Relaxed structures: C2/m Ni3Sn4(100) on Pmmn RuB2(110)

1 cell of Ni3Sn4(100) on 1 of RuB2(110), with [010] along [001]; the film is strained by +4.9% and −0.1% in the plane and −2.0% along its normal. The learned potential PET-MAD placed the film on the substrate, for up to three pairs of terminations. DFT then relaxed up to 6 Å on each side of the interface, with the rest of the substrate held and the rest of the film rigid, and the same atoms of each slab alone.

The interface (20 B, 6 Ni, 10 Ru and 8 Sn atoms), relaxed in r2SCAN+rVV10:
44
Lattice="4.0377 0 0 0 5.4553 0 0 0 35.84" pbc="T T F"
B 2.603 1.454 6.824
B 1.439 4.181 6.823
Ru 0.62 0.614 7.216
Ru 3.424 3.344 7.216
B 1.445 2.57 7.486
B 2.6 5.298 7.481
B 1.463 0.214 9.11
B 2.577 2.943 9.11
Ru 0.616 2.172 9.623
Ru 3.424 4.9 9.623
B 2.571 1.389 10.063
B 1.47 4.117 10.063
B 1.463 1.726 11.54
B 2.575 4.454 11.54
Ru 3.42 0.954 12.016
Ru 0.618 3.682 12.016
B 1.463 0.182 12.492
B 2.575 2.91 12.492
B 2.568 0.528 13.972
B 1.475 3.258 13.974
Ru 3.433 2.472 14.42
Ru 0.613 5.197 14.443
B 1.468 1.703 14.929
B 2.577 4.435 14.931
B 2.575 2.063 16.436
B 1.478 4.816 16.488
Ru 0.59 1.31 16.816
Ru 3.457 4.025 16.864
B 1.449 3.238 17.275
B 2.581 0.45 17.409
Ni 2.463 2.048 18.571
Sn 0.375 3.399 19.457
Sn 2.398 0.389 20.419
Ni 2.397 3.065 21.088
Ni 0.371 4.732 21.686
Sn 0.383 1.884 22.297
Sn 2.391 4.3 23.423
Ni 0.377 0.298 24.267
Sn 2.397 1.733 25.106
Sn 0.379 4.24 26.296
Ni 0.378 1.428 26.719
Ni 2.396 3.055 27.387
Sn 2.397 0.304 28.202
Sn 0.377 2.589 29.085

The strained slab of C2/m Ni3Sn4(100) alone (6 Ni and 8 Sn atoms), relaxed in r2SCAN+rVV10:
14
Lattice="4.0377 0 0 0 5.4553 0 0 0 24" pbc="T T F"
Ni 2.378 2.207 6.862
Sn 0.358 3.517 7.419
Sn 2.375 0.287 8.373
Ni 2.376 3.085 9.219
Ni 0.356 4.694 9.77
Sn 0.357 1.852 10.274
Sn 2.375 4.328 11.469
Ni 0.355 0.31 12.285
Sn 2.375 1.745 13.124
Sn 0.357 4.252 14.314
Ni 0.356 1.44 14.737
Ni 2.374 3.067 15.406
Sn 2.375 0.316 16.22
Sn 0.355 2.601 17.103

The interface (20 B, 6 Ni, 10 Ru and 8 Sn atoms), relaxed in r2SCAN+rVV10:
44
Lattice="4.0377 0 0 0 5.4553 0 0 0 35.84" pbc="T T F"
B 2.603 1.454 6.807
B 1.439 4.181 6.807
Ru 0.62 0.614 7.2
Ru 3.424 3.344 7.199
B 1.445 2.57 7.469
B 2.6 5.298 7.464
B 1.463 0.214 9.093
B 2.577 2.943 9.093
Ru 0.616 2.172 9.606
Ru 3.424 4.9 9.607
B 2.571 1.389 10.047
B 1.47 4.117 10.046
B 1.463 1.726 11.524
B 2.575 4.454 11.524
Ru 3.42 0.954 12
Ru 0.618 3.682 12
B 1.463 0.182 12.475
B 2.575 2.91 12.475
B 2.564 0.528 13.954
B 1.473 3.257 13.954
Ru 3.43 2.468 14.419
Ru 0.606 5.199 14.419
B 1.472 1.699 14.903
B 2.559 4.432 14.904
B 2.575 2.04 16.441
B 1.467 4.828 16.477
Ru 0.605 1.299 16.822
Ru 3.423 4.029 16.815
B 1.446 3.221 17.195
B 2.594 0.487 17.41
Ni 3.667 0.055 19.076
Sn 3.905 2.724 19.144
Ni 1.871 3.753 20.406
Sn 1.806 0.934 20.627
Sn 3.872 4.009 22.008
Ni 1.85 2.491 22.707
Sn 3.863 1.069 23.52
Sn 1.844 4.085 24.702
Ni 1.843 1.349 25.235
Ni 3.863 5.248 25.925
Sn 3.862 2.488 26.467
Sn 1.846 0.196 27.706
Ni 3.863 4.126 28.276
Sn 1.844 2.861 29.139

The strained slab of C2/m Ni3Sn4(100) alone (6 Ni and 8 Sn atoms), relaxed in r2SCAN+rVV10:
14
Lattice="4.0377 0 0 0 5.4553 0 0 0 24" pbc="T T F"
Sn 3.857 2.729 6.987
Ni 3.857 5.258 7.748
Ni 1.838 3.714 8.31
Sn 1.838 1.035 8.56
Sn 3.857 3.954 9.957
Ni 1.838 2.496 10.697
Sn 3.857 1.042 11.475
Sn 1.839 4.095 12.663
Ni 1.838 1.359 13.196
Ni 3.858 5.258 13.885
Sn 3.857 2.498 14.428
Sn 1.841 0.206 15.666
Ni 3.858 4.136 16.236
Sn 1.839 2.87 17.1

The interface (20 B, 6 Ni, 10 Ru and 8 Sn atoms), relaxed in r2SCAN+rVV10:
44
Lattice="4.0377 0 0 0 5.4553 0 0 0 35.84" pbc="T T F"
B 2.603 1.454 6.822
B 1.439 4.181 6.822
Ru 0.62 0.614 7.215
Ru 3.424 3.344 7.215
B 1.445 2.57 7.484
B 2.6 5.298 7.479
B 1.463 0.214 9.108
B 2.577 2.943 9.108
Ru 0.616 2.172 9.621
Ru 3.424 4.9 9.622
B 2.571 1.389 10.062
B 1.47 4.117 10.061
B 1.463 1.726 11.539
B 2.575 4.454 11.539
Ru 3.42 0.954 12.015
Ru 0.618 3.682 12.015
B 1.463 0.182 12.49
B 2.575 2.91 12.49
B 2.566 0.53 13.974
B 1.473 3.265 13.969
Ru 3.426 2.479 14.433
Ru 0.607 5.199 14.43
B 1.464 1.706 14.917
B 2.569 4.442 14.944
B 2.554 2.069 16.436
B 1.439 4.835 16.5
Ru 0.549 1.318 16.807
Ru 3.39 4.038 16.856
B 1.425 3.242 17.233
B 2.571 0.493 17.417
Ni 3.387 0.22 19.28
Sn 1.387 1.771 19.261
Sn 1.403 4.346 20.382
Sn 3.444 1.784 21.604
Ni 3.422 4.543 22.004
Ni 1.421 3.018 22.848
Sn 1.423 0.21 23.362
Sn 3.444 3.303 24.53
Ni 1.426 1.848 25.303
Sn 3.446 0.403 26.07
Sn 1.429 3.291 27.446
Ni 1.426 0.624 27.704
Ni 3.447 4.529 28.279
Sn 3.447 1.621 29.105

The strained slab of C2/m Ni3Sn4(100) alone (6 Ni and 8 Sn atoms), relaxed in r2SCAN+rVV10:
14
Lattice="4.0377 0 0 0 5.4553 0 0 0 24" pbc="T T F"
Sn 1.411 1.58 6.963
Ni 3.43 0.279 7.779
Sn 1.411 4.182 8.334
Sn 3.43 1.892 9.611
Ni 3.43 4.558 10.056
Ni 1.411 3.055 10.838
Sn 1.411 0.264 11.324
Sn 3.43 3.331 12.521
Ni 1.413 1.876 13.295
Sn 3.432 0.431 14.061
Sn 1.416 3.319 15.437
Ni 1.413 0.652 15.696
Ni 3.434 4.558 16.27
Sn 3.433 1.65 17.096
